Relaxed structures from a DFT study of HCHO adsorbed on Cu(111)

They can include metastable forms and reference structures, such as a clean host or a free molecule. Learned potentials proposed many of the starting structures, and made any amorphous part.

A slab (CCu64H2O), relaxed in rev-vdW-DF2 with the first 32 atoms held:
68
Lattice="10.2041 0 0 -5.102 8.837 0 0 0 22.5" pbc="T T F"
Cu 1.276 0.736 6
Cu 3.826 0.736 6
Cu 6.378 0.736 6
Cu 8.929 0.736 6
Cu 0 2.946 6
Cu 2.551 2.946 6
Cu 5.102 2.946 6
Cu 7.653 2.946 6
Cu -1.276 5.155 6
Cu 1.275 5.155 6
Cu 3.826 5.155 6
Cu 6.378 5.155 6
Cu -2.551 7.364 6
Cu 0 7.364 6
Cu 2.551 7.364 6
Cu 5.102 7.364 6
Cu 0 0 8.083
Cu 2.551 0 8.083
Cu 5.102 0 8.083
Cu 7.653 0 8.083
Cu -1.276 2.209 8.083
Cu 1.275 2.209 8.083
Cu 3.826 2.209 8.083
Cu 6.378 2.209 8.083
Cu -2.551 4.418 8.083
Cu 0 4.418 8.083
Cu 2.551 4.418 8.083
Cu 5.102 4.418 8.083
Cu -3.827 6.628 8.083
Cu -1.276 6.628 8.083
Cu 1.276 6.628 8.083
Cu 3.826 6.628 8.083
Cu -0.03 1.498 10.142
Cu 2.518 1.491 10.14
Cu 5.072 1.495 10.149
Cu 7.628 1.488 10.142
Cu 3.797 3.704 10.143
Cu 6.351 3.705 10.142
Cu 5.071 5.911 10.138
Cu -3.861 8.117 10.143
Cu -1.308 8.12 10.139
Cu 1.252 8.121 10.141
Cu 3.802 8.118 10.14
Cu -1.29 3.701 10.172
Cu 1.233 3.705 10.168
Cu -2.56 5.898 10.174
Cu -0.029 5.902 10.177
Cu 2.5 5.901 10.174
Cu 1.245 0.745 12.21
Cu 8.886 0.745 12.207
Cu 3.788 0.769 12.211
Cu 6.34 0.769 12.209
Cu 2.542 2.955 12.179
Cu 5.065 2.974 12.212
Cu 7.591 2.952 12.179
Cu 3.8 5.179 12.207
Cu 6.33 5.18 12.207
Cu -2.599 7.408 12.203
Cu 2.528 7.41 12.202
Cu 5.065 7.383 12.208
Cu -0.036 7.451 12.17
Cu -0.033 2.872 12.256
Cu -1.347 5.212 12.274
Cu 1.272 5.227 12.273
O -0.025 4.811 13.851
C -0.018 3.53 14.228
H -0.946 3.143 14.673
H 0.918 3.153 14.665

A slab (CCu64H2O), relaxed in rev-vdW-DF2 with the first 32 atoms held:
68
Lattice="10.2041 0 0 -5.102 8.837 0 0 0 22.5" pbc="T T F"
Cu 1.276 0.736 6
Cu 3.826 0.736 6
Cu 6.378 0.736 6
Cu 8.929 0.736 6
Cu 0 2.946 6
Cu 2.551 2.946 6
Cu 5.102 2.946 6
Cu 7.653 2.946 6
Cu -1.276 5.155 6
Cu 1.275 5.155 6
Cu 3.826 5.155 6
Cu 6.378 5.155 6
Cu -2.551 7.364 6
Cu 0 7.364 6
Cu 2.551 7.364 6
Cu 5.102 7.364 6
Cu 0 0 8.083
Cu 2.551 0 8.083
Cu 5.102 0 8.083
Cu 7.653 0 8.083
Cu -1.276 2.209 8.083
Cu 1.275 2.209 8.083
Cu 3.826 2.209 8.083
Cu 6.378 2.209 8.083
Cu -2.551 4.418 8.083
Cu 0 4.418 8.083
Cu 2.551 4.418 8.083
Cu 5.102 4.418 8.083
Cu -3.827 6.628 8.083
Cu -1.276 6.628 8.083
Cu 1.276 6.628 8.083
Cu 3.826 6.628 8.083
Cu 2.518 1.493 10.143
Cu 5.067 1.494 10.14
Cu -1.308 3.703 10.142
Cu 1.245 3.701 10.144
Cu 3.793 3.701 10.148
Cu 6.34 3.702 10.138
Cu -2.585 5.91 10.148
Cu -0.033 5.91 10.15
Cu 2.519 5.908 10.145
Cu 5.068 5.909 10.143
Cu -3.859 8.119 10.146
Cu -1.309 8.12 10.148
Cu 1.242 8.118 10.144
Cu -0.046 1.485 10.173
Cu 7.632 1.485 10.169
Cu 3.792 8.133 10.174
Cu 1.254 0.757 12.194
Cu 3.788 0.76 12.211
Cu 6.318 0.758 12.187
Cu -0.037 2.984 12.192
Cu 2.513 2.969 12.208
Cu 5.062 2.969 12.208
Cu 7.603 2.991 12.181
Cu -1.317 5.181 12.213
Cu 1.235 5.177 12.212
Cu 3.787 5.175 12.208
Cu 6.336 5.177 12.211
Cu -2.587 7.385 12.209
Cu -0.044 7.386 12.211
Cu 2.499 7.374 12.194
Cu 5.074 7.37 12.194
Cu 8.888 0.759 12.314
O 8.921 0.729 14.541
H 7.493 2.144 14.865
C 8.235 1.422 15.273
H 8.338 1.343 16.375

A slab (CCu64H2O), relaxed in rev-vdW-DF2 with the first 32 atoms held:
68
Lattice="10.2041 0 0 -5.102 8.837 0 0 0 22.5" pbc="T T F"
Cu 1.276 0.736 6
Cu 3.826 0.736 6
Cu 6.378 0.736 6
Cu 8.929 0.736 6
Cu 0 2.946 6
Cu 2.551 2.946 6
Cu 5.102 2.946 6
Cu 7.653 2.946 6
Cu -1.276 5.155 6
Cu 1.275 5.155 6
Cu 3.826 5.155 6
Cu 6.378 5.155 6
Cu -2.551 7.364 6
Cu 0 7.364 6
Cu 2.551 7.364 6
Cu 5.102 7.364 6
Cu 0 0 8.083
Cu 2.551 0 8.083
Cu 5.102 0 8.083
Cu 7.653 0 8.083
Cu -1.276 2.209 8.083
Cu 1.275 2.209 8.083
Cu 3.826 2.209 8.083
Cu 6.378 2.209 8.083
Cu -2.551 4.418 8.083
Cu 0 4.418 8.083
Cu 2.551 4.418 8.083
Cu 5.102 4.418 8.083
Cu -3.827 6.628 8.083
Cu -1.276 6.628 8.083
Cu 1.276 6.628 8.083
Cu 3.826 6.628 8.083
Cu -0.033 1.491 10.14
Cu 2.521 1.495 10.149
Cu 5.077 1.488 10.142
Cu 7.623 1.498 10.142
Cu 1.246 3.704 10.143
Cu 3.8 3.705 10.142
Cu 2.52 5.912 10.138
Cu -3.859 8.12 10.139
Cu -1.299 8.121 10.141
Cu 1.251 8.118 10.14
Cu 3.792 8.117 10.143
Cu -1.318 3.705 10.169
Cu 6.362 3.701 10.172
Cu -2.58 5.902 10.177
Cu -0.051 5.901 10.174
Cu 5.093 5.898 10.174
Cu 6.335 0.745 12.207
Cu 8.898 0.745 12.21
Cu 1.237 0.769 12.211
Cu 3.789 0.769 12.209
Cu -0.008 2.955 12.179
Cu 2.514 2.974 12.212
Cu 5.04 2.953 12.179
Cu 1.249 5.179 12.207
Cu 3.779 5.18 12.207
Cu -0.023 7.41 12.202
Cu 2.514 7.383 12.208
Cu 5.054 7.409 12.203
Cu -2.587 7.451 12.17
Cu 7.619 2.872 12.256
Cu -1.278 5.226 12.275
Cu 6.306 5.213 12.274
O -2.58 4.811 13.851
C 7.624 3.53 14.228
H -1.647 3.147 14.667
H 6.695 3.147 14.672

A slab (CCu64H2O), relaxed in rev-vdW-DF2 with the first 32 atoms held:
68
Lattice="10.2041 0 0 -5.102 8.837 0 0 0 22.5" pbc="T T F"
Cu 1.276 0.736 6
Cu 3.826 0.736 6
Cu 6.378 0.736 6
Cu 8.929 0.736 6
Cu 0 2.946 6
Cu 2.551 2.946 6
Cu 5.102 2.946 6
Cu 7.653 2.946 6
Cu -1.276 5.155 6
Cu 1.275 5.155 6
Cu 3.826 5.155 6
Cu 6.378 5.155 6
Cu -2.551 7.364 6
Cu 0 7.364 6
Cu 2.551 7.364 6
Cu 5.102 7.364 6
Cu 0 0 8.083
Cu 2.551 0 8.083
Cu 5.102 0 8.083
Cu 7.653 0 8.083
Cu -1.276 2.209 8.083
Cu 1.275 2.209 8.083
Cu 3.826 2.209 8.083
Cu 6.378 2.209 8.083
Cu -2.551 4.418 8.083
Cu 0 4.418 8.083
Cu 2.551 4.418 8.083
Cu 5.102 4.418 8.083
Cu -3.827 6.628 8.083
Cu -1.276 6.628 8.083
Cu 1.276 6.628 8.083
Cu 3.826 6.628 8.083
Cu -0.033 1.494 10.143
Cu 2.517 1.494 10.143
Cu -1.307 3.701 10.144
Cu 1.242 3.701 10.147
Cu 3.791 3.7 10.143
Cu 6.344 3.702 10.147
Cu -0.032 5.907 10.141
Cu 2.517 5.907 10.138
Cu 5.068 5.91 10.148
Cu -3.86 8.12 10.148
Cu -1.31 8.12 10.144
Cu 3.796 8.12 10.141
Cu 5.08 1.485 10.174
Cu 7.607 1.486 10.173
Cu -2.584 5.91 10.15
Cu 1.242 8.135 10.169
Cu 1.234 0.76 12.211
Cu 3.768 0.756 12.195
Cu 8.906 0.756 12.193
Cu -0.038 2.969 12.208
Cu 2.508 2.97 12.207
Cu 5.053 2.988 12.194
Cu 7.621 2.986 12.194
Cu -1.314 5.179 12.212
Cu 1.236 5.178 12.209
Cu 3.784 5.178 12.211
Cu 6.336 5.183 12.21
Cu -2.595 7.387 12.212
Cu -0.05 7.372 12.185
Cu 2.524 7.369 12.181
Cu 5.064 7.386 12.211
Cu 6.337 0.759 12.314
O 6.337 0.813 14.535
H 1.554 7.667 14.872
C 1.391 8.692 15.273
H 1.374 8.828 16.375

A slab (CCu64H2O), relaxed in rev-vdW-DF2 with the first 32 atoms held:
68
Lattice="10.2041 0 0 -5.102 8.837 0 0 0 22.5" pbc="T T F"
Cu 1.276 0.736 6
Cu 3.826 0.736 6
Cu 6.378 0.736 6
Cu 8.929 0.736 6
Cu 0 2.946 6
Cu 2.551 2.946 6
Cu 5.102 2.946 6
Cu 7.653 2.946 6
Cu -1.276 5.155 6
Cu 1.275 5.155 6
Cu 3.826 5.155 6
Cu 6.378 5.155 6
Cu -2.551 7.364 6
Cu 0 7.364 6
Cu 2.551 7.364 6
Cu 5.102 7.364 6
Cu 0 0 8.083
Cu 2.551 0 8.083
Cu 5.102 0 8.083
Cu 7.653 0 8.083
Cu -1.276 2.209 8.083
Cu 1.275 2.209 8.083
Cu 3.826 2.209 8.083
Cu 6.378 2.209 8.083
Cu -2.551 4.418 8.083
Cu 0 4.418 8.083
Cu 2.551 4.418 8.083
Cu 5.102 4.418 8.083
Cu -3.827 6.628 8.083
Cu -1.276 6.628 8.083
Cu 1.276 6.628 8.083
Cu 3.826 6.628 8.083
Cu -0.031 1.492 10.145
Cu 2.518 1.492 10.148
Cu 5.066 1.492 10.139
Cu 7.62 1.493 10.143
Cu -1.309 3.701 10.15
Cu 1.243 3.699 10.144
Cu 3.793 3.7 10.143
Cu 6.344 3.701 10.148
Cu -2.584 5.911 10.148
Cu -0.034 5.909 10.142
Cu 5.07 5.91 10.146
Cu -3.859 8.121 10.143
Cu -1.311 8.123 10.138
Cu 2.518 5.925 10.173
Cu 1.254 8.113 10.169
Cu 3.781 8.114 10.173
Cu 1.238 0.761 12.208
Cu 3.787 0.76 12.208
Cu 6.329 0.778 12.186
Cu 8.894 0.777 12.194
Cu -0.04 2.97 12.212
Cu 2.511 2.967 12.208
Cu 5.061 2.967 12.211
Cu 7.612 2.972 12.211
Cu -1.319 5.178 12.212
Cu 1.223 5.167 12.193
Cu 3.798 5.162 12.195
Cu 6.342 5.176 12.209
Cu -2.591 7.389 12.211
Cu -0.064 7.385 12.181
Cu 5.082 7.386 12.194
Cu 2.511 7.388 12.313
O 2.553 7.377 14.539
H 0.649 8.025 14.861
C 1.628 7.687 15.27
H 1.745 7.638 16.373
